Relaxed surfaces of NiCo3U4 (R3m)

Miller indices refer to the conventional cell with roughly a = 4.4 Å, c = 21.5 Å. A slab's termination, or an adsorbate's site, needn't be the most stable one. Unless it was free, the lattice is the bulk crystal's, which may come from another functional.

A (11-20) slab (15 Co, 5 Ni and 20 U atoms, net moment 19.1 μB), relaxed in r2SCAN:
40
Lattice="7.6012 0 0 2.5337 7.174 0 0 0 24.1971" pbc="T T F"
U 5.115 0.961 7.623
U 7.529 5.321 7.643
U 2.486 1.777 7.665
U 2.595 4.505 7.658
Co 7.61 2.71 7.844
Co 5.033 3.567 7.869
Co 5.108 6.295 7.877
Ni 10.105 7.15 7.863
Ni 3.83 0.018 9.921
U 1.276 0.925 9.885
U 6.34 1.802 9.91
Co 3.77 2.66 9.927
Co 1.289 3.592 9.916
U 6.341 4.465 9.914
U 3.798 5.373 9.912
Co 8.843 6.263 9.937
Ni 0.017 0.006 12.099
U 5.072 0.92 12.099
U 2.546 1.807 12.099
Co 7.59 2.657 12.099
Co 5.087 3.598 12.099
U 2.524 4.459 12.099
U 7.621 5.388 12.099
Co 5.045 6.281 12.099
Ni 3.83 0.018 14.276
U 1.276 0.925 14.312
U 6.34 1.802 14.288
Co 3.77 2.66 14.27
Co 1.289 3.592 14.281
U 6.341 4.465 14.283
U 3.798 5.373 14.285
Co 8.843 6.263 14.26
Co 5.033 3.567 16.328
Co 5.108 6.295 16.32
Ni 10.105 7.15 16.334
Co 7.61 2.71 16.353
U 2.486 1.777 16.532
U 2.595 4.505 16.539
U 5.115 0.961 16.574
U 7.529 5.321 16.554

A (01-18) slab (15 Co, 5 Ni and 20 U atoms, net moment 18.9 μB), relaxed in r2SCAN with the first 8 atoms held:
40
Lattice="4.3886 0 0 0 12.4171 0 0 0 24.2407" pbc="T T F"
U 2.194 0.001 12.112
Co 0 1.567 12.131
Ni 2.194 3.108 12.116
U 0 4.677 12.139
U 2.194 6.221 12.127
Co 0 7.759 12.108
Co 2.194 9.319 12.119
U 0 10.859 12.102
U 0 4.542 7.63
U 2.194 0.085 7.67
U 2.194 6.263 7.668
U 0 10.852 7.683
Co 0 1.561 7.888
Co 2.194 3.158 7.879
Co 0 7.69 7.852
Ni 2.194 9.349 7.883
U 2.194 1.543 9.904
U 0 3.102 9.919
Ni 0 6.183 9.927
U 2.194 7.784 9.94
U 0 9.329 9.935
Co 2.194 10.912 9.939
Co 0 12.402 9.936
Co 2.194 4.703 9.959
U 2.194 1.569 14.342
U 0 3.115 14.324
Co 2.194 4.684 14.292
Co 0 6.175 14.297
U 2.194 7.756 14.302
U 0 9.32 14.301
Co 2.194 10.929 14.3
Ni 0 12.403 14.305
Co 0 7.754 16.347
Co 0 1.504 16.37
Co 2.194 3.142 16.365
Ni 2.194 9.36 16.356
U 2.194 0.097 16.586
U 0 4.582 16.581
U 2.194 6.273 16.558
U 0 10.825 16.584

A (01-15) slab (12 Co, 4 Ni and 16 U atoms, net moment 18 μB), relaxed in r2SCAN with the first 12 atoms held:
32
Lattice="4.3886 0 0 2.1943 9.5703 0 0 0 26.4503" pbc="T T F"
Co 2.194 0.524 11.264
U 2.194 8.566 11.605
U 4.389 7.046 11.953
Co 2.194 5.551 12.323
Co 4.389 4.03 12.671
U 2.194 2.537 13.042
U 4.389 1.037 13.408
Ni 4.389 9.075 13.745
Co 2.194 7.578 14.113
U 4.389 6.05 14.454
U 2.194 4.53 14.802
Co 4.389 3.035 15.172
U 4.389 6.101 7.734
Ni 2.194 4.464 8.293
Co 4.389 2.942 8.536
U 2.194 1.52 8.684
U 2.194 9.43 9.017
Co 4.389 8.11 9.573
Co 2.194 6.623 9.694
U 4.389 5.039 10.228
U 2.194 3.551 10.563
Ni 4.389 1.978 10.906
Co 2.194 1.535 15.518
U 4.389 0.036 15.891
U 4.389 8.056 16.252
Ni 2.194 6.519 16.598
Co 4.389 5.062 16.834
U 2.194 3.629 17.378
U 4.389 2.043 17.75
Co 2.194 0.526 17.918
Co 2.194 8.618 18.024
U 4.389 7.076 18.692

A (0001) slab (6 Co, 2 Ni and 8 U atoms, net moment 11.6 μB), relaxed in r2SCAN with the first 6 atoms held:
16
Lattice="4.3886 0 0 -2.1943 3.8006 0 0 0 28.8589" pbc="T T F"
Co 0 2.534 12.189
Co 0 0 13.099
U 2.194 1.267 13.975
U 0 2.534 14.884
Co 0 0 15.804
Ni 2.194 1.267 16.682
U 0 0 7.74
Co 2.194 1.267 8.904
Ni 0 2.534 9.471
U 0 0 10.417
U 2.194 1.267 11.302
U 0 2.534 17.631
U 0 0 18.511
Co 2.194 1.267 19.417
Co 0 2.534 20.014
U 0 0 21.181
